Relaxed structures: MoSi2 on AlP(110)

The contact is strained to fit the semiconductor's face, in one or more orientations, and the learned potential PET-MAD chose the terminations. DFT then relaxed each cell, with the semiconductor's middle held.

A periodic cell with two interfaces (Al46Mo24P46Si42), relaxed in r2SCAN:
158
Lattice="3.8692 5.4719 0 -7.7385 5.4719 0 -4.254 2.1442 44.2005" pbc="T T T"
Al -1.935 2.736 0
Al 1.935 2.736 0
P -3.869 4.104 0
P 0 4.104 0
Al -1.935 8.208 0
P -3.869 9.576 0
P -1.935 1.368 1.935
Al -7.738 5.472 1.935
Al -3.869 5.472 1.935
Al 0 5.472 1.935
P -5.804 6.84 1.935
P -1.935 6.84 1.935
Al -1.935 2.736 3.869
P -3.869 4.104 3.869
P 0 4.104 3.869
Al -5.804 8.208 3.869
Al -1.935 8.208 3.869
P -3.869 9.576 3.869
P -1.935 1.366 5.794
Al -7.743 5.463 5.808
Al -3.871 5.478 5.807
Al -0.002 5.476 5.795
P -5.812 6.838 5.816
P -1.933 6.849 5.816
Al -1.942 2.748 7.712
P -0.002 4.101 7.721
P -3.885 9.557 7.738
P -3.866 4.132 7.757
Al -5.819 8.184 7.772
Al -1.927 8.222 7.755
P -1.938 1.371 9.63
Al 0 5.482 9.635
Al -7.772 5.433 9.677
Al -3.854 5.515 9.694
P -5.843 6.808 9.724
P -1.908 6.878 9.711
Al -1.942 2.775 11.522
P 0.002 4.106 11.563
P -3.821 4.185 11.646
Al -1.897 8.305 11.627
P -3.934 9.472 11.566
Al -5.87 8.123 11.708
P -1.879 1.291 13.363
Al -0.067 5.57 13.397
Al -3.791 5.571 13.592
P -5.921 6.65 13.625
P -1.888 7.05 13.615
Al -3.943 10.661 13.587
P -0.279 4.192 15.338
Si -1.635 2.31 15.376
Si -4.145 9.545 15.832
Si -3.559 4.889 15.921
Si -6.156 6.823 15.933
Si -1.743 7.705 15.887
Si 0.969 5.909 16.18
Mo -3.327 2.678 17.187
Mo -5.845 4.508 17.223
Mo -1.349 5.451 17.24
Mo -8.387 6.335 17.211
Mo -3.917 7.265 17.234
Mo -6.439 9.086 17.196
Si -1.012 3.139 18.401
Si -3.596 4.986 18.471
Si -6.154 6.791 18.494
Si -1.682 7.716 18.488
Si -4.209 9.533 18.457
Si 0.931 5.895 18.56
Si -3.263 2.709 19.807
Si -5.845 4.517 19.799
Si -1.348 5.416 19.811
Si -8.412 6.359 19.806
Si -3.913 7.258 19.803
Si -6.494 9.065 19.803
Mo -1.012 3.15 21.062
Mo -3.597 4.976 21.083
Mo 0.926 5.886 21.082
Mo -6.164 6.797 21.083
Mo -1.655 7.712 21.086
Mo -4.231 9.537 21.077
Si -3.27 2.698 22.369
Si -5.849 4.518 22.366
Si -1.335 5.431 22.365
Si -8.422 6.34 22.364
Si -3.911 7.258 22.369
Si -6.488 9.078 22.362
Si -1.008 3.151 23.707
Si -3.593 4.976 23.712
Si 0.924 5.884 23.715
Si -6.165 6.801 23.706
Si -1.657 7.714 23.714
Si -4.233 9.533 23.706
Mo -3.261 2.699 24.978
Mo -5.852 4.524 24.956
Mo -1.341 5.427 24.973
Mo -8.418 6.341 24.983
Mo -3.916 7.258 24.99
Mo -6.49 9.074 24.953
Si -3.587 4.963 26.275
Si -6.169 6.803 26.269
Si -1.649 7.716 26.265
Si -8.761 8.616 26.273
Si -4.232 9.534 26.27
Si -6.805 11.378 26.259
Si -5.858 4.557 27.548
Si -1.31 5.445 27.574
Si -8.424 6.358 27.647
Si -3.923 7.237 27.646
Si -6.471 9.066 27.557
Si -3.281 2.671 27.688
Mo -3.669 4.929 28.842
Mo -6.168 6.81 28.841
Mo -1.707 7.82 28.802
Mo -4.237 9.518 28.841
Mo -6.793 11.266 28.779
Mo -8.654 8.678 28.858
P -5.898 4.496 30.135
Al -1.346 5.651 30.073
P -6.385 9.198 30.227
Al -8.514 6.425 30.264
Al -3.876 7.203 30.311
Al 0.21 7.447 30.657
P -2.405 3.812 30.81
Al -6.082 5 32.484
Al -6.25 10.146 32.498
P -8.187 6.084 32.571
P -4.206 6.457 32.588
P -0.308 6.241 32.683
Al -2.343 5.043 32.824
P -2.257 9.061 34.44
Al -8.155 7.541 34.468
Al -4.213 7.72 34.543
P -6.237 8.916 34.517
P -2.296 3.511 34.589
Al -0.376 7.652 34.577
Al -6.158 4.913 36.415
P -8.14 6.217 36.432
P -4.222 6.289 36.446
Al -6.212 10.325 36.436
Al -2.307 4.895 36.506
P -0.378 6.26 36.487
Al -8.123 7.595 38.377
Al -4.243 7.629 38.396
Al -0.388 7.629 38.411
P -10.05 8.978 38.413
P -6.195 8.977 38.389
P -2.311 9.012 38.369
Al -6.189 4.88 40.331
Al -2.319 4.88 40.331
P -8.123 6.248 40.331
P -4.254 6.248 40.331
Al -6.189 10.352 40.331
P -8.123 11.72 40.331
Al -8.123 7.616 42.266
Al -4.254 7.616 42.266
Al -0.385 7.616 42.266
P -10.058 8.984 42.266
P -6.189 8.984 42.266
P -2.319 8.984 42.266

A periodic cell with two interfaces (Al60Mo30P60Si60), relaxed in r2SCAN:
210
Lattice="-7.7385 0 0 -3.8692 -10.9438 0 1.8797 1.0629 43.0882" pbc="T T T"
Al -9.673 -8.208 0
Al -5.804 -8.208 0
P -7.738 -6.84 0
P -3.869 -6.84 0
Al -5.804 -2.736 0
Al -1.935 -2.736 0
P -7.738 -1.368 0
P -3.869 -1.368 0
P -9.673 -9.576 1.935
P -5.804 -9.576 1.935
Al -7.738 -5.472 1.935
Al -3.869 -5.472 1.935
P -5.804 -4.104 1.935
P -1.935 -4.104 1.935
Al -3.869 0 1.935
Al 0 0 1.935
Al -9.673 -8.208 3.869
Al -5.804 -8.208 3.869
P -7.738 -6.84 3.869
P -3.869 -6.84 3.869
Al -5.804 -2.736 3.869
Al -1.935 -2.736 3.869
P -7.738 -1.368 3.869
P -3.869 -1.368 3.869
P -9.688 -9.584 5.803
P -5.818 -9.575 5.812
Al -7.756 -5.481 5.816
Al -3.881 -5.471 5.802
P -5.822 -4.112 5.794
P -1.945 -4.103 5.813
Al -3.879 -0.006 5.8
Al -0.018 -0.006 5.808
Al -9.706 -8.218 7.737
P -3.898 -6.844 7.728
Al -5.837 -2.745 7.723
P -3.893 -1.389 7.719
Al -5.834 -8.204 7.75
P -7.774 -6.854 7.758
Al -1.955 -2.764 7.774
P -7.767 -1.369 7.751
P -5.868 -4.143 9.635
Al -3.915 0.009 9.622
P -9.706 -9.551 9.693
P -5.861 -9.573 9.69
Al -7.77 -5.53 9.726
Al -3.928 -5.501 9.677
P -1.969 -4.158 9.715
Al -0.051 0.028 9.669
Al -5.91 -2.665 11.457
P -3.926 -1.443 11.461
Al -9.67 -8.144 11.624
P -3.954 -6.918 11.579
P -0.111 -1.347 11.593
Al -5.837 -8.334 11.711
Al -1.998 -2.792 11.661
P -7.682 -6.828 11.752
P -9.739 -9.491 13.518
Al -4.133 -5.577 13.501
Al -7.628 -5.213 13.54
P -2.064 -4.278 13.493
P -5.676 -3.722 13.518
Al -4.353 -0.33 13.467
Al -0.049 0.072 13.473
P -6.156 -9.928 13.625
Si -6.437 -8.728 15.553
Mo -5.108 -2.235 15.746
Si -7.635 -6.639 15.786
Si -6.417 -4.417 15.78
Si -2.536 -2.238 15.784
Si -6.441 -0.062 15.842
Mo -9.026 -8.826 15.916
Si -3.827 -8.758 15.877
Mo -5.061 -6.581 15.921
Si -2.543 -6.644 15.888
Si -3.782 -4.427 15.949
Mo -1.232 -4.422 15.91
Si -7.697 -2.219 15.857
Mo -1.232 -0.036 15.874
Si -3.834 -0.054 15.959
Si -9.626 -9.885 18.111
Mo -7.048 -9.889 18.131
Si -4.477 -9.906 18.097
Si -8.334 -7.713 18.102
Si -5.741 -7.71 18.101
Mo -7.041 -5.523 18.114
Si -4.473 -5.532 18.127
Si -1.87 -5.51 18.117
Si -5.739 -3.319 18.091
Mo -3.177 -3.312 18.139
Si -0.596 -3.337 18.111
Mo -7.032 -1.157 18.125
Si -4.472 -1.152 18.126
Si -1.872 -1.131 18.096
Mo -3.172 -7.708 18.164
Mo -8.978 -8.805 20.409
Si -6.408 -8.808 20.404
Si -3.815 -8.798 20.402
Si -7.681 -6.606 20.387
Mo -5.113 -6.611 20.405
Si -2.535 -6.619 20.41
Si -6.407 -4.43 20.392
Si -3.811 -4.416 20.4
Mo -1.237 -4.423 20.406
Si -7.682 -2.231 20.4
Mo -5.111 -2.235 20.399
Si -2.535 -2.24 20.408
Si -6.407 -0.053 20.406
Mo -1.238 -0.05 20.401
Si -3.809 -0.037 20.385
Si -9.614 -9.887 22.694
Mo -7.043 -9.901 22.678
Si -4.473 -9.904 22.678
Si -8.344 -7.713 22.675
Si -5.752 -7.704 22.68
Mo -3.177 -7.709 22.675
Mo -7.047 -5.517 22.673
Si -4.473 -5.525 22.674
Si -1.877 -5.511 22.695
Si -5.748 -3.323 22.678
Mo -3.174 -3.329 22.675
Si -0.603 -3.337 22.688
Mo -7.048 -1.141 22.681
Si -4.472 -1.146 22.669
Si -1.879 -1.136 22.683
Mo -8.987 -8.796 24.948
Mo -5.11 -6.615 24.918
Mo -5.116 -2.219 24.941
Si -6.416 -8.813 24.984
Si -3.827 -8.792 24.972
Si -7.68 -6.616 24.978
Si -2.535 -6.62 24.98
Si -6.413 -4.439 24.952
Si -3.809 -4.417 24.966
Mo -1.243 -4.429 24.967
Si -2.535 -2.244 24.972
Si 0.06 -2.227 24.99
Si -6.411 -0.059 24.954
Mo -1.233 -0.064 24.956
Si -3.812 -0.037 24.983
Si -9.645 -9.905 27.121
Si -5.723 -3.334 27.133
Mo -7.043 -9.888 27.206
Si -4.514 -9.913 27.242
Si -5.769 -7.666 27.204
Mo -3.23 -7.734 27.167
Si -4.485 -5.552 27.194
Mo -7.003 -5.489 27.158
Mo -3.174 -3.33 27.173
Si -1.9 -1.127 27.226
Si -1.837 -5.546 27.295
Si -0.619 -3.325 27.307
Mo -7.049 -1.142 27.335
Si -4.478 -1.146 27.293
Si -8.379 -7.636 27.53
P -8.105 -8.845 29.455
Al -1.843 -4.13 29.545
Al -10.172 -10.192 29.614
Al -5.867 -9.789 29.61
P -3.949 -8.407 29.565
Al -6.085 -4.498 29.579
P -4.016 -3.197 29.589
P -7.627 -2.641 29.566
P -1.903 -5.749 31.332
Al -7.798 -7.254 31.374
Al -3.958 -1.713 31.424
Al -3.892 -7.064 31.462
P -5.914 -5.839 31.503
P -2.071 -0.267 31.488
Al -0.133 -1.586 31.627
P -5.886 -0.364 31.622
Al -5.888 -9.841 33.417
P -7.829 -8.498 33.394
P -3.935 -8.476 33.392
Al -1.998 -4.454 33.36
Al -5.895 -4.426 33.408
P -3.936 -3.082 33.369
P -0.097 -3.067 33.449
Al -9.751 -9.86 33.464
Al -7.808 -7.133 35.337
Al -3.943 -7.147 35.35
P -2.01 -5.782 35.327
Al -3.93 -1.693 35.314
P -2.004 -0.298 35.334
P -5.873 -5.773 35.357
Al -0.073 -1.674 35.364
P -5.868 -0.318 35.366
Al -9.73 -9.883 37.288
Al -5.869 -9.884 37.281
P -7.8 -8.509 37.274
P -3.931 -8.517 37.283
Al -5.862 -4.405 37.287
Al -1.999 -4.414 37.272
P -3.926 -3.037 37.273
P -0.065 -3.045 37.292
Al -7.793 -7.145 39.219
Al -3.924 -7.145 39.219
P -5.859 -5.777 39.219
P -1.989 -5.777 39.219
Al -3.924 -1.673 39.219
Al -0.055 -1.673 39.219
P -5.859 -0.305 39.219
P -1.989 -0.305 39.219
Al -9.728 -9.881 41.154
Al -5.859 -9.881 41.154
P -7.793 -8.513 41.154
P -3.924 -8.513 41.154
Al -5.859 -4.409 41.154
Al -1.989 -4.409 41.154
P -3.924 -3.041 41.154
P -0.055 -3.041 41.154

A periodic cell with two interfaces (Al60Mo30P60Si60), relaxed in r2SCAN:
210
Lattice="-7.7385 0 0 -3.8692 -10.9438 0 -3.9234 -4.3887 43.0461" pbc="T T T"
Al -9.673 -8.208 0
Al -5.804 -8.208 0
P -7.738 -6.84 0
P -3.869 -6.84 0
Al -5.804 -2.736 0
Al -1.935 -2.736 0
P -7.738 -1.368 0
P -3.869 -1.368 0
Al -11.608 -10.944 1.935
Al -7.738 -10.944 1.935
P -9.673 -9.576 1.935
P -5.804 -9.576 1.935
Al -7.738 -5.472 1.935
Al -3.869 -5.472 1.935
P -5.804 -4.104 1.935
P -1.935 -4.104 1.935
Al -9.673 -8.208 3.869
Al -5.804 -8.208 3.869
P -7.738 -6.84 3.869
P -3.869 -6.84 3.869
Al -5.804 -2.736 3.869
Al -1.935 -2.736 3.869
P -7.738 -1.368 3.869
P -3.869 -1.368 3.869
Al -11.626 -10.944 5.804
Al -7.748 -10.947 5.802
P -9.687 -9.579 5.804
P -5.819 -9.57 5.815
Al -7.756 -5.473 5.812
Al -3.882 -5.467 5.801
P -5.821 -4.106 5.798
P -1.947 -4.098 5.814
Al -9.705 -8.205 7.735
Al -5.834 -8.191 7.75
P -3.898 -6.831 7.733
Al -5.833 -2.734 7.726
P -7.766 -1.361 7.745
P -3.89 -1.376 7.73
P -7.773 -6.838 7.756
Al -1.955 -2.754 7.773
Al -7.786 -10.919 9.636
P -5.86 -4.122 9.646
Al -11.658 -10.898 9.654
P -5.86 -9.557 9.689
P -9.706 -9.532 9.693
Al -7.764 -5.507 9.721
Al -3.92 -5.483 9.682
P -9.704 -4.133 9.722
Al -5.915 -2.642 11.473
P -3.935 -1.41 11.494
Al -9.659 -8.114 11.618
P -3.94 -6.888 11.593
P -7.848 -1.319 11.578
Al -5.815 -8.31 11.706
P -7.669 -6.812 11.738
Al -2.002 -2.753 11.667
Al -11.627 -10.836 13.444
Al -8.192 -11.234 13.512
P -9.711 -9.463 13.514
Al -4.161 -5.541 13.517
Al -7.691 -5.184 13.498
P -9.828 -4.243 13.485
P -5.717 -3.734 13.528
P -6.114 -9.895 13.631
Si -6.334 -8.717 15.561
Si -2.431 -2.259 15.746
Si -10.226 -11.028 15.839
Mo -5.027 -11.024 15.84
Si -7.587 -6.664 15.752
Si -6.325 -4.459 15.795
Si -7.644 -2.251 15.827
Mo -5.039 -2.253 15.785
Si -11.49 -8.78 15.85
Mo -8.937 -8.841 15.917
Si -10.178 -6.65 15.874
Mo -4.983 -6.595 15.931
Mo -8.886 -4.448 15.891
Si -3.696 -4.438 15.926
Si -7.601 -11.003 15.973
Si -11.484 -11.01 18.089
Mo -8.895 -11.021 18.129
Si -6.289 -11.014 18.122
Si -10.174 -8.818 18.088
Si -7.593 -8.824 18.076
Mo -5.023 -8.833 18.133
Mo -8.866 -6.629 18.124
Si -6.293 -6.634 18.085
Si -3.735 -6.638 18.097
Si -10.155 -4.452 18.115
Si -7.588 -4.444 18.116
Mo -5.013 -4.43 18.139
Mo -8.887 -2.26 18.111
Si -6.295 -2.251 18.061
Si -3.74 -2.257 18.056
Si -10.173 -11.011 20.392
Si -7.608 -11.012 20.38
Mo -5.02 -11.015 20.388
Si -11.477 -8.824 20.364
Mo -8.887 -8.825 20.386
Si -6.304 -8.82 20.378
Si -10.168 -6.633 20.384
Si -7.602 -6.636 20.382
Mo -5.017 -6.632 20.391
Mo -8.886 -4.443 20.389
Si -6.3 -4.443 20.39
Si -3.738 -4.442 20.377
Si -7.604 -2.257 20.373
Mo -5.018 -2.253 20.389
Si -2.435 -2.256 20.384
Si -10.17 -8.819 22.647
Mo -5.017 -8.822 22.648
Si -10.174 -4.444 22.65
Mo -12.758 -13.201 22.651
Si -10.173 -13.197 22.657
Si -7.609 -13.201 22.67
Si -11.472 -11.014 22.664
Mo -8.887 -11.01 22.653
Si -6.3 -11.012 22.659
Si -7.608 -8.819 22.659
Mo -8.889 -6.63 22.653
Si -6.304 -6.634 22.66
Si -3.735 -6.635 22.668
Si -7.609 -4.446 22.664
Mo -5.02 -4.449 22.655
Mo -8.896 -13.21 24.906
Mo -12.738 -11.005 24.918
Si -7.607 -11.014 24.944
Si -11.46 -8.821 24.923
Mo -8.885 -8.808 24.902
Si -6.289 -8.83 24.925
Mo -5.021 -6.637 24.928
Mo -8.898 -4.453 24.912
Si -6.293 -4.447 24.921
Si -11.466 -13.202 24.963
Si -6.308 -13.195 24.95
Si -10.165 -11.011 24.957
Si -10.166 -6.629 24.979
Si -7.612 -6.635 24.985
Si -3.748 -4.443 24.952
Mo -12.812 -13.219 27.124
Mo -8.857 -10.974 27.11
Si -7.57 -8.815 27.114
Mo -5.022 -8.824 27.15
Si -7.607 -4.436 27.069
Si -7.626 -13.158 27.189
Si -6.314 -11.027 27.168
Si -10.199 -8.837 27.241
Si -11.517 -6.628 27.215
Si -10.231 -4.46 27.201
Mo -5.033 -4.458 27.199
Si -11.463 -11.042 27.29
Mo -8.914 -6.63 27.259
Si -6.306 -6.636 27.298
Si -10.21 -13.094 27.482
P -6.125 -3.332 29.411
P -13.592 -13.842 29.527
Al -8.043 -9.918 29.524
Al -11.571 -9.559 29.543
P -9.597 -8.11 29.513
Al -8.207 -4.672 29.528
P -5.972 -8.62 29.555
Al -3.901 -4.272 29.597
Al -9.707 -12.689 31.337
P -11.561 -11.191 31.303
Al -13.551 -12.495 31.424
P -7.832 -11.268 31.448
Al -5.894 -7.132 31.376
P -4 -5.7 31.464
Al -9.805 -7.022 31.57
P -7.826 -5.789 31.55
Al -11.663 -9.889 33.323
P -5.865 -8.516 33.32
P -13.605 -13.914 33.35
P -9.76 -13.939 33.354
Al -7.82 -9.866 33.361
P -9.759 -8.504 33.397
Al -7.816 -4.357 33.409
Al -3.95 -4.336 33.39
Al -13.612 -12.589 35.31
Al -9.741 -12.575 35.295
P -11.68 -11.222 35.288
P -7.805 -11.215 35.311
Al -9.74 -7.119 35.319
Al -5.862 -7.139 35.271
P -7.798 -5.76 35.314
P -11.673 -5.745 35.298
P -13.602 -13.966 37.24
P -9.734 -13.956 37.23
Al -11.671 -9.86 37.234
Al -7.797 -9.854 37.245
P -9.736 -8.492 37.247
P -5.862 -8.485 37.23
Al -7.794 -4.39 37.244
Al -3.933 -4.388 37.242
Al -13.596 -12.597 39.177
Al -9.727 -12.597 39.177
P -11.662 -11.229 39.177
P -7.793 -11.229 39.177
Al -9.727 -7.125 39.177
Al -5.858 -7.125 39.177
P -11.662 -5.757 39.177
P -7.793 -5.757 39.177
P -13.596 -13.965 41.112
P -9.727 -13.965 41.112
Al -11.662 -9.861 41.112
Al -7.793 -9.861 41.112
P -9.727 -8.493 41.112
P -5.858 -8.493 41.112
Al -7.793 -4.389 41.112
Al -3.923 -4.389 41.112

A periodic cell with two interfaces (Al60Mo30P60Si60), relaxed in r2SCAN:
210
Lattice="3.8692 5.4719 0 -11.6077 5.4719 0 0.452 2.7439 43.882" pbc="T T T"
Al -5.804 2.736 0
Al -1.935 2.736 0
Al 1.935 2.736 0
P -7.738 4.104 0
P -3.869 4.104 0
P 0 4.104 0
Al -5.804 8.208 0
P -7.738 9.576 0
P -1.935 1.368 1.935
Al -7.738 5.472 1.935
Al -3.869 5.472 1.935
Al 0 5.472 1.935
P -9.673 6.84 1.935
P -5.804 6.84 1.935
P -1.935 6.84 1.935
Al -7.738 10.944 1.935
Al -1.935 2.736 3.869
P -7.738 4.104 3.869
P -3.869 4.104 3.869
P 0 4.104 3.869
Al -9.673 8.208 3.869
Al -5.804 8.208 3.869
Al -1.935 8.208 3.869
P -7.738 9.576 3.869
P -1.942 1.345 5.795
Al -7.747 5.479 5.806
Al -3.879 5.459 5.798
Al -0.019 5.456 5.827
P -5.802 6.836 5.803
P -1.953 6.833 5.802
P -9.669 6.867 5.823
Al -7.724 10.953 5.791
Al -1.948 2.68 7.745
P -3.885 4.044 7.697
Al -5.788 8.198 7.742
Al -1.983 8.202 7.734
P -7.699 9.589 7.713
P -0.034 4.084 7.775
Al -9.662 8.253 7.765
P -3.892 9.614 7.761
Al -3.9 5.385 9.621
P 1.923 6.706 9.641
P -2.009 6.783 9.638
Al -7.644 10.984 9.618
Al -0.092 5.422 9.744
Al -7.776 5.556 9.686
P -5.782 6.808 9.671
P -9.668 7.004 9.773
P -3.844 3.843 11.431
Al -2.025 8.173 11.528
P -7.571 9.632 11.523
Al -1.872 2.522 11.591
Al -5.733 8.135 11.63
P -3.891 9.599 11.559
Al -9.672 8.563 11.659
P -0.204 4.19 11.786
Al -7.233 11.069 13.371
Al -4.171 4.82 13.479
P -5.675 6.747 13.535
Al -7.382 5.135 13.645
P 2.209 6.553 13.577
P -2.184 7.171 13.698
P -9.694 7.51 13.701
Al -1.28 4.923 13.971
Si -1.756 9.025 15.145
Si -1.106 2.624 15.171
Si 0.919 5.353 15.162
Si -8.145 7.102 15.242
Si -6.185 9.845 15.201
Si -3.661 6.453 15.264
Mo -3.148 4.067 15.947
Mo 1.281 2.983 16.007
Mo -5.803 7.548 16.042
Mo -7.704 4.814 16.15
Mo 3.267 5.755 16.096
Mo -1.194 6.679 16.054
Si -9.738 6.138 17.006
Si 1.245 7.106 16.964
Si -7.814 8.905 16.98
Si -0.671 4.351 17.077
Si -5.22 5.247 17.056
Si -3.236 8.023 17.076
Si -2.694 5.649 17.935
Si -0.135 1.973 17.95
Si 1.82 4.734 17.955
Si -7.233 6.548 17.975
Si -0.749 8.383 17.968
Si -5.316 9.266 17.977
Mo -2.179 3.308 18.934
Mo -0.226 6.041 18.965
Mo -4.747 6.948 18.953
Mo -9.277 7.864 18.955
Mo -2.799 9.682 18.984
Mo -7.335 10.585 18.983
Si 0.307 3.695 19.949
Si -4.214 4.611 19.946
Si -8.738 5.516 19.941
Si 2.232 6.433 19.943
Si -2.278 7.346 19.949
Si -6.807 8.253 19.946
Si -1.689 4.997 20.904
Si -6.2 5.907 20.918
Si -10.725 6.811 20.9
Si 0.244 7.73 20.914
Si -4.27 8.639 20.915
Si -8.793 9.55 20.906
Mo -1.161 2.657 21.881
Mo 0.776 5.388 21.892
Mo -3.735 6.3 21.894
Mo -8.25 7.209 21.892
Mo -1.798 9.037 21.904
Mo -6.309 9.942 21.912
Si 1.316 3.042 22.881
Si -3.203 3.963 22.881
Si 3.254 5.788 22.883
Si -1.271 6.697 22.88
Si -5.776 7.607 22.892
Si -3.843 10.341 22.887
Si -0.675 4.345 23.843
Si -7.771 8.895 23.842
Si -5.829 11.639 23.848
Si -5.192 5.258 23.851
Si 1.264 7.081 23.852
Si -3.257 7.991 23.853
Mo -0.137 2.011 24.809
Mo 1.799 4.74 24.808
Mo -2.734 5.654 24.836
Mo -7.234 6.559 24.828
Mo -0.793 8.394 24.83
Mo -5.284 9.29 24.864
Si -2.166 3.329 25.826
Si -0.26 6.044 25.815
Si -9.279 7.875 25.818
Si -7.34 10.613 25.81
Si -4.782 6.957 25.864
Si -2.84 9.694 25.856
Si 2.234 6.396 26.744
Si -2.243 7.342 26.745
Si 0.331 3.737 26.782
Si -4.211 4.596 26.752
Si -6.8 8.242 26.812
Si -4.827 11.007 26.804
Mo 0.243 7.743 27.691
Mo -8.807 9.579 27.689
Mo -6.896 12.354 27.701
Mo -1.712 4.99 27.753
Mo -6.23 5.916 27.771
Mo -4.287 8.658 27.82
Si -1.25 2.649 28.54
Si -6.483 10.095 28.53
Si 0.667 5.495 28.617
Si -3.77 6.265 28.574
Si -8.44 7.262 28.588
Si -1.783 8.985 28.706
P 1.934 4.422 30.1
P -5.184 5.314 30.081
Al -10.858 7.857 30.146
P -1.691 4.24 30.218
Al 0.396 8.185 30.195
Al -6.717 7.276 30.264
Al -3.374 8.023 30.348
P -5.41 9.263 30.346
Al 2.335 5.554 32.131
Al -1.388 5.451 32.232
P 0.42 6.953 32.241
P -7.248 12.242 32.224
Al -5.377 10.799 32.26
Al -5.291 5.608 32.447
P -7.353 6.718 32.44
P -3.294 6.884 32.391
Al 0.49 2.712 34.148
P -9.242 9.63 34.103
P -1.435 4.093 34.172
Al -7.346 8.227 34.239
Al 0.489 8.225 34.213
P -5.364 9.513 34.228
Al -3.363 8.256 34.287
P -1.423 9.595 34.26
Al -1.451 5.462 36.122
Al 2.39 5.472 36.093
P 0.469 6.848 36.136
Al -5.362 10.935 36.139
P -7.279 12.317 36.111
Al -5.341 5.518 36.17
P -7.308 6.847 36.159
P -3.382 6.845 36.172
Al 0.46 2.734 38.063
P -1.47 4.109 38.069
Al -7.296 8.218 38.087
Al -3.406 8.223 38.093
Al 0.462 8.214 38.075
P -9.221 9.594 38.054
P -5.353 9.576 38.078
P -1.472 9.591 38.08
Al -5.352 5.48 40.013
Al -1.483 5.48 40.013
Al 2.387 5.48 40.013
P -7.286 6.848 40.013
P -3.417 6.848 40.013
P 0.452 6.848 40.013
Al -5.352 10.952 40.013
P -7.286 12.32 40.013
Al 0.452 2.744 41.947
P -1.483 4.112 41.947
Al -7.286 8.216 41.947
Al -3.417 8.216 41.947
Al 0.452 8.216 41.947
P -9.221 9.584 41.947
P -5.352 9.584 41.947
P -1.483 9.584 41.947
